Relaxed structures from a DFT study of an adlayer of EtCp on Ru(0001)

They can include metastable forms and reference structures, such as a clean host or a free molecule. Learned potentials proposed many of the starting structures, and made any amorphous part.

A slab (C14H18Ru100), relaxed in rev-vdW-DF2 with the first 50 atoms held:
132
Lattice="13.5531 0 0 -6.7765 11.7373 0 0 0 27.5" pbc="T T F"
Ru 0 1.565 6
Ru 2.711 1.565 6
Ru 5.421 1.565 6
Ru 8.132 1.565 6
Ru 10.842 1.565 6
Ru -1.355 3.912 6
Ru 1.355 3.912 6
Ru 4.066 3.912 6
Ru 6.777 3.912 6
Ru 9.487 3.912 6
Ru -2.711 6.26 6
Ru 0 6.26 6
Ru 2.711 6.26 6
Ru 5.421 6.26 6
Ru 8.132 6.26 6
Ru -4.066 8.607 6
Ru -1.355 8.607 6
Ru 1.355 8.607 6
Ru 4.066 8.607 6
Ru 6.776 8.607 6
Ru -5.421 10.955 6
Ru -2.711 10.955 6
Ru 0 10.955 6
Ru 2.711 10.955 6
Ru 5.421 10.955 6
Ru 1.355 0.782 8.138
Ru 4.066 0.782 8.138
Ru 6.777 0.782 8.138
Ru 9.487 0.782 8.138
Ru 12.198 0.782 8.138
Ru 0 3.13 8.138
Ru 2.711 3.13 8.138
Ru 5.421 3.13 8.138
Ru 8.132 3.13 8.138
Ru 10.843 3.13 8.138
Ru -1.355 5.477 8.138
Ru 1.355 5.477 8.138
Ru 4.066 5.477 8.138
Ru 6.777 5.477 8.138
Ru 9.487 5.477 8.138
Ru -2.711 7.825 8.138
Ru 0 7.825 8.138
Ru 2.711 7.825 8.138
Ru 5.421 7.825 8.138
Ru 8.132 7.825 8.138
Ru -4.066 10.172 8.138
Ru -1.355 10.172 8.138
Ru 1.355 10.172 8.138
Ru 4.066 10.172 8.138
Ru 6.777 10.172 8.138
Ru -0.001 1.571 10.274
Ru 2.704 1.568 10.279
Ru 5.411 1.568 10.267
Ru 8.133 1.56 10.279
Ru 10.845 1.564 10.28
Ru -1.349 3.909 10.273
Ru 1.35 3.91 10.273
Ru 4.066 3.915 10.276
Ru 6.774 3.912 10.266
Ru 9.488 3.914 10.279
Ru -2.712 6.258 10.283
Ru 0.001 6.257 10.283
Ru 2.711 6.259 10.28
Ru 5.42 6.262 10.258
Ru 8.13 6.262 10.274
Ru -4.068 8.607 10.273
Ru -1.35 8.612 10.279
Ru 1.357 8.605 10.268
Ru 4.061 8.607 10.261
Ru 6.774 8.61 10.251
Ru -5.426 10.956 10.279
Ru -2.712 10.962 10.275
Ru 0.004 10.951 10.256
Ru 2.707 10.954 10.275
Ru 5.424 10.957 10.28
Ru 1.354 0.78 12.338
Ru 4.021 0.824 12.341
Ru 9.534 0.8 12.329
Ru 12.204 0.783 12.341
Ru 0.003 3.128 12.344
Ru 2.718 3.132 12.341
Ru 5.409 3.13 12.323
Ru 8.146 3.121 12.321
Ru 10.845 3.129 12.342
Ru -1.353 5.476 12.342
Ru 1.362 5.476 12.344
Ru 4.037 5.461 12.333
Ru 9.518 5.456 12.331
Ru -2.692 7.803 12.325
Ru 0.02 7.775 12.334
Ru 2.707 7.807 12.327
Ru -4.075 10.185 12.331
Ru 4.07 10.18 12.33
Ru 6.78 10.21 12.333
Ru 6.791 0.797 12.364
Ru 6.783 5.446 12.419
Ru 5.41 7.829 12.368
Ru 8.15 7.824 12.41
Ru -1.374 10.158 12.366
Ru 1.36 10.167 12.43
C -1.085 11.621 14.433
C 7.04 0.407 14.486
C 7.386 5.849 14.518
C 5.971 6.101 14.466
C 8.073 7.158 14.515
C 5.716 7.561 14.495
C 7.056 8.177 14.475
C 0.364 9.789 14.501
C -1.071 10.162 14.505
C 1.169 10.979 14.53
H 4.248 10.041 14.628
H -3.951 10.088 14.6
H 4.818 0.482 14.721
H 5.225 5.396 14.844
H 7.227 9.199 14.821
H 0.698 8.826 14.896
H 7.282 1.353 14.974
H 7.828 4.958 14.966
H 9.051 7.301 14.976
H -2.119 8.344 14.981
H 2.164 11.031 14.97
H 3.669 7.619 15.141
C -2.029 9.375 15.383
C 4.639 8.053 15.452
C 4.51 9.561 15.598
C -3.409 9.988 15.57
H 5.442 10.036 15.938
H -3.364 10.996 16.008
H -4.033 9.36 16.222
H 3.717 9.817 16.316
H -1.557 9.266 16.38
H 4.86 7.623 16.45

A slab (C14H18Ru100), relaxed in rev-vdW-DF2 with the first 50 atoms held:
132
Lattice="13.5531 0 0 -6.7765 11.7373 0 0 0 27.5" pbc="T T F"
Ru 0 1.565 6
Ru 2.711 1.565 6
Ru 5.421 1.565 6
Ru 8.132 1.565 6
Ru 10.842 1.565 6
Ru -1.355 3.912 6
Ru 1.355 3.912 6
Ru 4.066 3.912 6
Ru 6.777 3.912 6
Ru 9.487 3.912 6
Ru -2.711 6.26 6
Ru 0 6.26 6
Ru 2.711 6.26 6
Ru 5.421 6.26 6
Ru 8.132 6.26 6
Ru -4.066 8.607 6
Ru -1.355 8.607 6
Ru 1.355 8.607 6
Ru 4.066 8.607 6
Ru 6.776 8.607 6
Ru -5.421 10.955 6
Ru -2.711 10.955 6
Ru 0 10.955 6
Ru 2.711 10.955 6
Ru 5.421 10.955 6
Ru 1.355 0.782 8.138
Ru 4.066 0.782 8.138
Ru 6.777 0.782 8.138
Ru 9.487 0.782 8.138
Ru 12.198 0.782 8.138
Ru 0 3.13 8.138
Ru 2.711 3.13 8.138
Ru 5.421 3.13 8.138
Ru 8.132 3.13 8.138
Ru 10.843 3.13 8.138
Ru -1.355 5.477 8.138
Ru 1.355 5.477 8.138
Ru 4.066 5.477 8.138
Ru 6.777 5.477 8.138
Ru 9.487 5.477 8.138
Ru -2.711 7.825 8.138
Ru 0 7.825 8.138
Ru 2.711 7.825 8.138
Ru 5.421 7.825 8.138
Ru 8.132 7.825 8.138
Ru -4.066 10.172 8.138
Ru -1.355 10.172 8.138
Ru 1.355 10.172 8.138
Ru 4.066 10.172 8.138
Ru 6.777 10.172 8.138
Ru -0.006 1.567 10.283
Ru 2.702 1.566 10.273
Ru 5.425 1.561 10.278
Ru 8.137 1.566 10.28
Ru 10.84 1.569 10.273
Ru -1.361 3.909 10.27
Ru 1.354 3.918 10.281
Ru 4.066 3.912 10.268
Ru 6.775 3.912 10.276
Ru 9.492 3.91 10.274
Ru -2.712 6.258 10.28
Ru 0 6.259 10.28
Ru 2.713 6.261 10.273
Ru 5.42 6.262 10.259
Ru 8.132 6.255 10.28
Ru -4.063 8.611 10.278
Ru -1.358 8.614 10.282
Ru 1.351 8.609 10.269
Ru 4.068 8.608 10.252
Ru 6.775 8.61 10.262
Ru -2.713 10.95 10.261
Ru -5.43 10.959 10.267
Ru -0.001 10.954 10.271
Ru 2.709 10.957 10.274
Ru 5.418 10.953 10.28
Ru 1.3 0.8 12.34
Ru 4.072 0.801 12.342
Ru 6.826 0.801 12.343
Ru 9.506 0.78 12.336
Ru 12.197 0.774 12.342
Ru 0.001 3.127 12.34
Ru 2.692 3.13 12.324
Ru 5.435 3.136 12.321
Ru 8.13 3.14 12.339
Ru 10.842 3.127 12.343
Ru 6.804 5.446 12.331
Ru -1.355 5.475 12.342
Ru 1.327 5.461 12.332
Ru 9.491 5.468 12.339
Ru -2.707 7.773 12.329
Ru -0.018 7.81 12.323
Ru 8.139 7.813 12.327
Ru 1.361 10.174 12.323
Ru 4.067 10.206 12.334
Ru 6.756 10.181 12.328
Ru 4.064 5.447 12.435
Ru 2.685 7.83 12.404
Ru 5.434 7.829 12.371
Ru -4.072 10.155 12.389
Ru -1.359 10.161 12.422
C 3.75 8.207 14.433
C -3.871 11.432 14.443
C 4.123 0.5 14.472
H 7.075 0.778 14.491
C 3.413 5.881 14.531
C 4.828 6.126 14.503
C 2.727 7.191 14.504
C 5.091 7.585 14.494
C -3.514 10.037 14.512
H 7.984 7.532 14.616
C -2.038 9.971 14.581
C -1.524 11.305 14.592
H 1.93 0.088 14.747
H 1.023 10.038 14.655
H 3.596 9.23 14.793
H 5.56 5.41 14.882
H 4.149 1.477 14.963
H 2.961 4.993 14.972
H 1.753 7.347 14.971
H -1.513 9.116 15.008
H -4.146 9.284 14.978
C 6.565 0.028 15.165
H 6.224 9.259 15.214
C 6.081 8.194 15.475
C 0.783 10.678 15.534
C 7.429 7.498 15.581
H 7.337 6.432 15.839
H 1.725 11.115 15.893
H 6.333 0.643 16.057
H 8.061 7.976 16.344
H 0.381 10.012 16.314
H 5.604 8.184 16.477

A slab (C28H36Ru100), relaxed in rev-vdW-DF2 with the first 50 atoms held:
164
Lattice="13.5531 0 0 -6.7765 11.7373 0 0 0 27.5" pbc="T T F"
Ru 0 1.565 6
Ru 2.711 1.565 6
Ru 5.421 1.565 6
Ru 8.132 1.565 6
Ru 10.842 1.565 6
Ru -1.355 3.912 6
Ru 1.355 3.912 6
Ru 4.066 3.912 6
Ru 6.777 3.912 6
Ru 9.487 3.912 6
Ru -2.711 6.26 6
Ru 0 6.26 6
Ru 2.711 6.26 6
Ru 5.421 6.26 6
Ru 8.132 6.26 6
Ru -4.066 8.607 6
Ru -1.355 8.607 6
Ru 1.355 8.607 6
Ru 4.066 8.607 6
Ru 6.776 8.607 6
Ru -5.421 10.955 6
Ru -2.711 10.955 6
Ru 0 10.955 6
Ru 2.711 10.955 6
Ru 5.421 10.955 6
Ru 1.355 0.782 8.138
Ru 4.066 0.782 8.138
Ru 6.777 0.782 8.138
Ru 9.487 0.782 8.138
Ru 12.198 0.782 8.138
Ru 0 3.13 8.138
Ru 2.711 3.13 8.138
Ru 5.421 3.13 8.138
Ru 8.132 3.13 8.138
Ru 10.843 3.13 8.138
Ru -1.355 5.477 8.138
Ru 1.355 5.477 8.138
Ru 4.066 5.477 8.138
Ru 6.777 5.477 8.138
Ru 9.487 5.477 8.138
Ru -2.711 7.825 8.138
Ru 0 7.825 8.138
Ru 2.711 7.825 8.138
Ru 5.421 7.825 8.138
Ru 8.132 7.825 8.138
Ru -4.066 10.172 8.138
Ru -1.355 10.172 8.138
Ru 1.355 10.172 8.138
Ru 4.066 10.172 8.138
Ru 6.777 10.172 8.138
Ru -2.708 10.947 10.246
Ru 0.009 1.57 10.306
Ru 2.699 1.563 10.251
Ru 5.425 1.56 10.272
Ru 8.134 1.557 10.266
Ru 10.846 1.569 10.271
Ru -1.349 3.914 10.266
Ru 1.353 3.909 10.264
Ru 4.069 3.914 10.273
Ru 6.775 3.923 10.263
Ru 9.475 3.915 10.263
Ru -2.718 6.256 10.277
Ru -0.005 6.256 10.274
Ru 2.71 6.262 10.291
Ru 5.42 6.263 10.265
Ru 8.115 6.259 10.292
Ru -4.069 8.605 10.276
Ru -1.357 8.61 10.258
Ru 1.352 8.61 10.266
Ru 4.061 8.612 10.275
Ru 6.774 8.608 10.26
Ru -5.415 10.95 10.277
Ru 0.006 10.945 10.287
Ru 2.705 10.944 10.264
Ru 5.43 10.961 10.275
Ru 4.054 0.77 12.332
Ru 6.757 0.757 12.312
Ru 9.467 0.777 12.349
Ru 12.21 0.769 12.316
Ru 2.702 3.144 12.308
Ru 5.398 3.136 12.345
Ru 1.387 5.482 12.318
Ru 4.04 5.499 12.32
Ru 9.474 5.52 12.318
Ru -2.704 7.821 12.319
Ru -0.022 7.843 12.32
Ru 2.698 7.795 12.319
Ru 5.438 7.835 12.323
Ru 8.121 7.816 12.325
Ru -1.347 10.145 12.329
Ru 6.778 10.148 12.322
Ru 1.348 0.751 12.446
Ru -0.005 3.147 12.448
Ru 10.854 3.123 12.357
Ru 8.127 3.155 12.356
Ru -1.344 5.506 12.361
Ru -4.057 10.123 12.407
Ru 4.074 10.147 12.365
Ru 6.759 5.495 12.475
Ru 1.349 10.158 12.477
C 3.66 0.544 14.439
C 6.679 2.679 14.383
C -2.427 4.57 14.412
C -3.124 10.816 14.44
C 3.8 11.55 14.395
C 9.247 0.402 14.457
C 2.241 0.951 14.496
C 11.349 3.135 14.466
C 5.471 3.478 14.47
C 7.841 3.557 14.459
C -1.154 5.255 14.496
C 3.691 10.108 14.492
C -4.472 10.309 14.547
C -5.358 11.503 14.518
C -0.738 2.943 14.559
C -0.102 4.23 14.597
C 5.881 4.886 14.626
C 7.312 4.933 14.589
C 2.255 9.782 14.634
C 1.524 11.012 14.576
H 11.485 0.351 14.688
H 6.707 1.623 14.676
H 10.185 5.05 14.702
H 7.983 8.456 14.746
H 5.79 7.745 14.844
H -0.221 8.348 14.81
H -2.248 10.235 14.752
H 1.93 1.894 14.944
H 4.015 5.948 14.864
H 2.217 7.648 14.936
H -3.093 7.86 14.863
H 4.419 1.075 15.021
H 9.056 1.336 14.985
H -0.301 2.059 15.028
H 10.67 2.473 15.005
H 4.559 3.121 14.955
H 8.742 3.267 15.003
H 1.553 5.537 14.988
H 7.892 5.739 15.041
H -1.048 6.234 14.965
H 4.455 9.507 14.984
H 0.533 11.13 15.018
H -6.35 11.473 14.978
H 1.979 3.838 15.064
C 1.181 4.551 15.326
C -4.848 9.066 15.332
C 4.975 5.811 15.405
C 1.853 8.568 15.439
C 0.369 8.439 15.745
C 5.559 7.167 15.761
C -3.671 8.191 15.751
H -5.405 9.386 16.236
H 4.712 5.27 16.337
H 6.496 7.068 16.332
H -4.023 7.285 16.269
H -0.011 9.321 16.285
H 0.173 7.556 16.37
H 4.851 7.748 16.37
H 2.414 8.626 16.395
H -2.983 8.723 16.426
C 0.973 4.568 16.849
H 0.179 5.273 17.135
H 0.683 3.571 17.214
H 1.899 4.867 17.364

A slab (C28H36Ru100), relaxed in rev-vdW-DF2 with the first 50 atoms held:
164
Lattice="13.5531 0 0 -6.7765 11.7373 0 0 0 27.5" pbc="T T F"
Ru 0 1.565 6
Ru 2.711 1.565 6
Ru 5.421 1.565 6
Ru 8.132 1.565 6
Ru 10.842 1.565 6
Ru -1.355 3.912 6
Ru 1.355 3.912 6
Ru 4.066 3.912 6
Ru 6.777 3.912 6
Ru 9.487 3.912 6
Ru -2.711 6.26 6
Ru 0 6.26 6
Ru 2.711 6.26 6
Ru 5.421 6.26 6
Ru 8.132 6.26 6
Ru -4.066 8.607 6
Ru -1.355 8.607 6
Ru 1.355 8.607 6
Ru 4.066 8.607 6
Ru 6.776 8.607 6
Ru -5.421 10.955 6
Ru -2.711 10.955 6
Ru 0 10.955 6
Ru 2.711 10.955 6
Ru 5.421 10.955 6
Ru 1.355 0.782 8.138
Ru 4.066 0.782 8.138
Ru 6.777 0.782 8.138
Ru 9.487 0.782 8.138
Ru 12.198 0.782 8.138
Ru 0 3.13 8.138
Ru 2.711 3.13 8.138
Ru 5.421 3.13 8.138
Ru 8.132 3.13 8.138
Ru 10.843 3.13 8.138
Ru -1.355 5.477 8.138
Ru 1.355 5.477 8.138
Ru 4.066 5.477 8.138
Ru 6.777 5.477 8.138
Ru 9.487 5.477 8.138
Ru -2.711 7.825 8.138
Ru 0 7.825 8.138
Ru 2.711 7.825 8.138
Ru 5.421 7.825 8.138
Ru 8.132 7.825 8.138
Ru -4.066 10.172 8.138
Ru -1.355 10.172 8.138
Ru 1.355 10.172 8.138
Ru 4.066 10.172 8.138
Ru 6.777 10.172 8.138
Ru 4.064 3.91 10.245
Ru -0.002 1.56 10.298
Ru 2.705 1.555 10.266
Ru 5.433 1.567 10.285
Ru 8.139 1.565 10.284
Ru 10.848 1.566 10.264
Ru -1.356 3.92 10.271
Ru 1.347 3.92 10.26
Ru 6.779 3.919 10.271
Ru 9.492 3.91 10.269
Ru -2.705 6.262 10.288
Ru -0.006 6.255 10.264
Ru 2.715 6.258 10.296
Ru 5.429 6.253 10.267
Ru 8.134 6.259 10.283
Ru -4.069 8.616 10.275
Ru -1.363 8.62 10.269
Ru 1.362 8.608 10.273
Ru 4.068 8.6 10.276
Ru 6.777 8.604 10.258
Ru -2.711 10.947 10.259
Ru -5.423 10.953 10.265
Ru 0.011 10.955 10.272
Ru 2.712 10.958 10.259
Ru 5.409 10.954 10.277
Ru 1.333 0.756 12.32
Ru 4.06 0.797 12.345
Ru 6.796 0.81 12.316
Ru 12.212 0.771 12.318
Ru 2.702 3.119 12.294
Ru 8.161 3.126 12.319
Ru 10.821 3.139 12.319
Ru 9.495 5.494 12.321
Ru -2.732 7.806 12.309
Ru -0.005 7.836 12.321
Ru 2.711 7.815 12.33
Ru 5.464 7.826 12.317
Ru 8.136 7.84 12.32
Ru 6.777 10.152 12.317
Ru 0.001 3.094 12.42
Ru 5.441 3.156 12.366
Ru -1.371 5.475 12.432
Ru 1.345 5.476 12.352
Ru 4.077 5.492 12.382
Ru -1.384 10.149 12.373
Ru 1.346 10.181 12.365
Ru 4.087 10.152 12.373
Ru 9.498 0.782 12.453
Ru 6.827 5.493 12.457
Ru -4.083 10.17 12.452
C 4.405 4.322 14.425
C 2.796 9.682 14.421
C -1.743 11.651 14.413
C 10.352 0.145 14.519
C 8.913 0.197 14.539
C 3.757 0.601 14.468
C -0.722 3.429 14.513
C 0.706 3.606 14.479
C 5.695 3.632 14.47
C -1.343 4.769 14.547
C 1.008 5.055 14.46
C -0.288 5.746 14.534
C 4.618 5.757 14.476
C 6.082 5.964 14.531
H 0.09 7.897 14.451
C -1.963 10.212 14.479
C 1.623 10.546 14.477
C 4.017 10.469 14.509
C -4.055 11.295 14.512
C 6.74 4.684 14.558
C -3.434 9.995 14.575
H 5.974 0.385 14.718
H 2.763 8.629 14.734
H 3.482 3.85 14.768
H 10.977 0.931 14.948
H -1.202 2.553 14.949
H 1.399 2.863 14.882
H 8.533 3.531 14.906
H -5.06 11.487 14.9
H 8.356 1.007 15.014
H 3.628 1.57 14.954
H 5.803 2.701 15.037
H -2.314 4.957 15.01
H 1.857 5.443 15.03
H 3.921 6.434 14.977
H 6.531 6.86 14.965
H -3.622 7.893 15.021
H -1.278 9.576 15.043
H 0.73 10.247 15.031
H 6.108 10.554 14.995
H 8.731 5.275 15.086
C -0.422 7.13 15.103
H -1.487 7.405 15.12
H 5.397 8.944 15.098
H 8.443 8.815 15.192
C 8.035 4.442 15.297
C 5.202 10.007 15.325
C -4.023 8.86 15.382
H 1.278 7.103 16.489
C 0.191 7.27 16.504
C 7.819 4.305 16.811
C 4.995 10.193 16.835
H 0.01 8.278 16.909
C -3.756 9.011 16.887
H 7.147 3.465 17.045
H -2.677 9.04 17.102
H 4.837 11.252 17.089
H 7.367 5.22 17.226
H -0.256 6.536 17.193
H 4.114 9.63 17.184
H 8.774 4.129 17.329
H -4.198 9.943 17.273
H -4.19 8.169 17.448
H 5.872 9.837 17.398

A slab (C28H36Ru100), relaxed in rev-vdW-DF2 with the first 50 atoms held:
164
Lattice="13.5531 0 0 -6.7765 11.7373 0 0 0 27.5" pbc="T T F"
Ru 0 1.565 6
Ru 2.711 1.565 6
Ru 5.421 1.565 6
Ru 8.132 1.565 6
Ru 10.842 1.565 6
Ru -1.355 3.912 6
Ru 1.355 3.912 6
Ru 4.066 3.912 6
Ru 6.777 3.912 6
Ru 9.487 3.912 6
Ru -2.711 6.26 6
Ru 0 6.26 6
Ru 2.711 6.26 6
Ru 5.421 6.26 6
Ru 8.132 6.26 6
Ru -4.066 8.607 6
Ru -1.355 8.607 6
Ru 1.355 8.607 6
Ru 4.066 8.607 6
Ru 6.776 8.607 6
Ru -5.421 10.955 6
Ru -2.711 10.955 6
Ru 0 10.955 6
Ru 2.711 10.955 6
Ru 5.421 10.955 6
Ru 1.355 0.782 8.138
Ru 4.066 0.782 8.138
Ru 6.777 0.782 8.138
Ru 9.487 0.782 8.138
Ru 12.198 0.782 8.138
Ru 0 3.13 8.138
Ru 2.711 3.13 8.138
Ru 5.421 3.13 8.138
Ru 8.132 3.13 8.138
Ru 10.843 3.13 8.138
Ru -1.355 5.477 8.138
Ru 1.355 5.477 8.138
Ru 4.066 5.477 8.138
Ru 6.777 5.477 8.138
Ru 9.487 5.477 8.138
Ru -2.711 7.825 8.138
Ru 0 7.825 8.138
Ru 2.711 7.825 8.138
Ru 5.421 7.825 8.138
Ru 8.132 7.825 8.138
Ru -4.066 10.172 8.138
Ru -1.355 10.172 8.138
Ru 1.355 10.172 8.138
Ru 4.066 10.172 8.138
Ru 6.777 10.172 8.138
Ru -2.715 6.258 10.239
Ru -0.007 1.561 10.268
Ru 2.706 1.567 10.264
Ru 5.413 1.565 10.26
Ru 8.136 1.563 10.272
Ru 10.851 1.566 10.266
Ru -1.358 3.91 10.262
Ru 1.355 3.91 10.297
Ru 4.067 3.901 10.274
Ru 6.78 3.917 10.283
Ru 9.491 3.915 10.291
Ru 0.004 6.263 10.277
Ru 2.713 6.253 10.265
Ru 5.419 6.263 10.261
Ru 8.134 6.269 10.27
Ru -4.076 8.608 10.264
Ru -1.361 8.615 10.276
Ru 1.363 8.608 10.261
Ru 4.059 8.598 10.285
Ru 6.776 8.606 10.281
Ru 2.701 10.945 10.266
Ru 5.417 10.95 10.275
Ru -5.428 10.959 10.256
Ru -2.716 10.96 10.286
Ru -0.004 10.961 10.271
Ru 1.355 0.765 12.318
Ru 9.485 0.792 12.349
Ru 2.67 3.131 12.329
Ru 8.128 3.145 12.314
Ru 0.011 3.158 12.322
Ru 1.371 5.442 12.334
Ru -1.345 5.463 12.308
Ru 4.086 5.479 12.318
Ru 6.754 5.508 12.319
Ru -2.736 7.824 12.347
Ru -0.013 7.809 12.335
Ru 5.413 7.827 12.324
Ru -4.085 10.202 12.32
Ru -1.389 10.17 12.313
Ru 4.104 10.151 12.313
Ru 6.78 10.167 12.319
Ru 4.055 0.781 12.438
Ru 6.76 0.765 12.363
Ru 12.225 0.762 12.403
Ru 10.849 3.108 12.423
Ru 5.418 3.153 12.371
Ru 9.472 5.467 12.402
Ru 2.725 7.801 12.435
Ru 8.101 7.849 12.449
Ru 1.386 10.145 12.391
C 11.072 0.37 14.445
C 6.455 2.255 14.425
C -3.319 6.144 14.446
C 0.328 9.132 14.431
C 4.798 0.594 14.538
C 6.261 0.812 14.474
C 9.84 1.161 14.452
C 12.233 1.234 14.534
C 4.153 1.88 14.517
C 10.273 2.575 14.511
C 11.708 2.615 14.519
C 5.177 2.945 14.51
C 8.836 5.776 14.489
C 8.056 7.031 14.536
C 1.692 7.234 14.487
C -3.205 7.613 14.454
C 0.296 7.68 14.456
C 1.709 9.587 14.495
C -4.584 8.139 14.55
C 2.573 8.373 14.572
H 7.389 2.734 14.738
H -0.524 9.744 14.744
H -4.388 10.291 14.747
H -2.518 5.497 14.815
H 1.978 6.241 14.849
H 4.326 11.067 14.781
H 3.146 2.055 14.904
H -1.262 3.447 14.923
H -0.499 7.106 14.934
H 6.953 0.165 15.018
H 8.97 0.831 15.025
H 9.664 3.352 14.97
H 4.08 4.732 14.967
H 8.463 4.868 14.966
H 7.06 7.086 14.984
H -2.41 8.094 15.033
H 4.58 9.051 15.027
H 1.98 10.495 15.039
H -2.421 11.454 15.014
H 0.736 1.546 15.051
H 5.832 4.902 15.08
H -6.559 11.597 15.103
H 4.308 7.331 15.25
H 7.582 9.632 15.164
C 4.999 4.214 15.31
C -4.889 9.434 15.254
C -0.099 0.884 15.351
C 3.839 8.32 15.4
C -4.475 9.411 16.732
C 4.924 3.962 16.823
H -3.389 9.278 16.845
C -0.354 1.004 16.861
C 3.574 8.556 16.894
H -0.669 2.024 17.132
H 4.072 3.312 17.075
H 3.142 9.552 17.071
H 12.405 0.311 17.181
H 5.84 3.472 17.186
H -4.754 10.354 17.227
H 2.87 7.809 17.292
H 8.581 8.584 17.262
H 0.556 0.768 17.433
H 4.803 4.909 17.372
H 4.509 8.487 17.472

A slab (C35H45Ru100), relaxed in rev-vdW-DF2 with the first 50 atoms held:
180
Lattice="13.5531 0 0 -6.7765 11.7373 0 0 0 27.5" pbc="T T F"
Ru 0 1.565 6
Ru 2.711 1.565 6
Ru 5.421 1.565 6
Ru 8.132 1.565 6
Ru 10.842 1.565 6
Ru -1.355 3.912 6
Ru 1.355 3.912 6
Ru 4.066 3.912 6
Ru 6.777 3.912 6
Ru 9.487 3.912 6
Ru -2.711 6.26 6
Ru 0 6.26 6
Ru 2.711 6.26 6
Ru 5.421 6.26 6
Ru 8.132 6.26 6
Ru -4.066 8.607 6
Ru -1.355 8.607 6
Ru 1.355 8.607 6
Ru 4.066 8.607 6
Ru 6.776 8.607 6
Ru -5.421 10.955 6
Ru -2.711 10.955 6
Ru 0 10.955 6
Ru 2.711 10.955 6
Ru 5.421 10.955 6
Ru 1.355 0.782 8.138
Ru 4.066 0.782 8.138
Ru 6.777 0.782 8.138
Ru 9.487 0.782 8.138
Ru 12.198 0.782 8.138
Ru 0 3.13 8.138
Ru 2.711 3.13 8.138
Ru 5.421 3.13 8.138
Ru 8.132 3.13 8.138
Ru 10.843 3.13 8.138
Ru -1.355 5.477 8.138
Ru 1.355 5.477 8.138
Ru 4.066 5.477 8.138
Ru 6.777 5.477 8.138
Ru 9.487 5.477 8.138
Ru -2.711 7.825 8.138
Ru 0 7.825 8.138
Ru 2.711 7.825 8.138
Ru 5.421 7.825 8.138
Ru 8.132 7.825 8.138
Ru -4.066 10.172 8.138
Ru -1.355 10.172 8.138
Ru 1.355 10.172 8.138
Ru 4.066 10.172 8.138
Ru 6.777 10.172 8.138
Ru -0.008 1.562 10.273
Ru 2.714 1.565 10.262
Ru 5.412 1.567 10.266
Ru 8.141 1.574 10.262
Ru 10.84 1.552 10.265
Ru -1.355 3.924 10.253
Ru 1.367 3.921 10.281
Ru 4.07 3.918 10.276
Ru 6.782 3.907 10.3
Ru 9.48 3.907 10.269
Ru -2.702 6.255 10.265
Ru 0.002 6.269 10.268
Ru 2.712 6.265 10.274
Ru 5.422 6.261 10.264
Ru 8.128 6.251 10.268
Ru -4.07 8.61 10.277
Ru -1.355 8.6 10.27
Ru 1.354 8.601 10.262
Ru 4.081 8.608 10.276
Ru 6.773 8.612 10.262
Ru -5.417 10.949 10.265
Ru -0.006 10.943 10.259
Ru -2.71 10.964 10.29
Ru 2.715 10.964 10.287
Ru 5.433 10.95 10.295
Ru 1.335 0.782 12.339
Ru 6.783 0.776 12.321
Ru 12.182 0.764 12.321
Ru -0.006 3.127 12.335
Ru 5.394 3.163 12.317
Ru 1.385 5.485 12.314
Ru 4.061 5.478 12.32
Ru 6.772 5.456 12.332
Ru 9.476 5.468 12.303
Ru -2.701 7.812 12.313
Ru 8.161 7.802 12.344
Ru -4.044 10.145 12.318
Ru -1.393 10.159 12.312
Ru 1.337 10.173 12.316
Ru 4.079 10.194 12.321
Ru 4.063 0.777 12.386
Ru 9.469 0.815 12.384
Ru 2.737 3.132 12.376
Ru 8.113 3.143 12.398
Ru 10.853 3.129 12.365
Ru -1.391 5.487 12.394
Ru 2.71 7.817 12.386
Ru 5.425 7.838 12.389
Ru 6.788 10.172 12.45
Ru -0.001 7.837 12.462
H 6.922 0.798 14.178
C 2.584 1.47 14.204
C 7.842 1.522 14.179
H 1.587 0.936 14.314
C 11.772 2.601 14.425
C -0.371 2.97 14.441
C 10.992 3.805 14.43
C -0.311 4.419 14.398
C 6.912 7.358 14.431
C 2.525 9.071 14.408
C 1.284 9.839 14.418
C -1.667 4.98 14.492
C 2.209 7.668 14.516
C 8.159 8.091 14.471
C 5.794 8.287 14.495
C 0.176 8.888 14.543
C 7.809 9.514 14.5
C 3.791 0.776 14.63
C 2.737 2.876 14.58
H 6.562 3.34 14.59
C 0.734 7.568 14.578
C 6.373 9.663 14.58
C 7.529 2.855 14.719
H 0.58 4.954 14.735
H 6.829 6.305 14.724
H 3.477 9.499 14.726
H 11.41 1.64 14.785
H 9.986 3.862 14.834
H -1.296 10.399 14.765
H 9.445 0.079 14.94
H 1.906 3.508 14.874
H 9.073 7.702 14.922
H -5.062 10.273 14.897
H -2.995 11.458 14.903
C 8.954 1.044 15.004
H 0.356 2.362 14.976
H 2.863 6.935 14.992
H -1.957 8.784 15.001
H 1.205 10.774 14.971
H 4.623 5.026 15.116
H 0.248 6.739 15.077
H 4.901 8.013 15.063
H 4.769 11.038 15.058
C -1.075 9.405 15.212
C 4.607 1.752 15.319
C 3.999 2.994 15.285
H -1.65 6.993 15.32
H 6.385 11.658 15.343
H -3.17 6.131 15.445
C 5.764 10.75 15.441
C -2.075 6.01 15.527
H 5.552 1.529 15.813
C 8.323 3.081 15.869
C 4.455 4.271 15.918
C 9.191 1.981 16.018
H 5.427 4.112 16.408
H 7.492 4.979 16.384
H 2.483 5.054 16.472
C -0.892 9.577 16.728
H 9.954 1.881 16.792
C 8.204 4.249 16.802
C 3.458 4.839 16.936
H 9.171 4.778 16.875
C 5.66 10.345 16.918
C -1.706 5.57 16.952
H 4.998 9.476 17.049
H -0.048 10.245 16.955
H -0.613 5.556 17.091
H -2.076 4.554 17.164
H -0.694 8.606 17.207
H -1.798 10.007 17.182
H 6.649 10.079 17.323
H 3.834 5.778 17.37
H 5.254 11.172 17.521
H -2.133 6.254 17.702
H 3.285 4.126 17.756
H 6.784 3.343 18.197
C 7.764 3.844 18.216
H 8.483 3.144 18.666
H 7.69 4.724 18.873
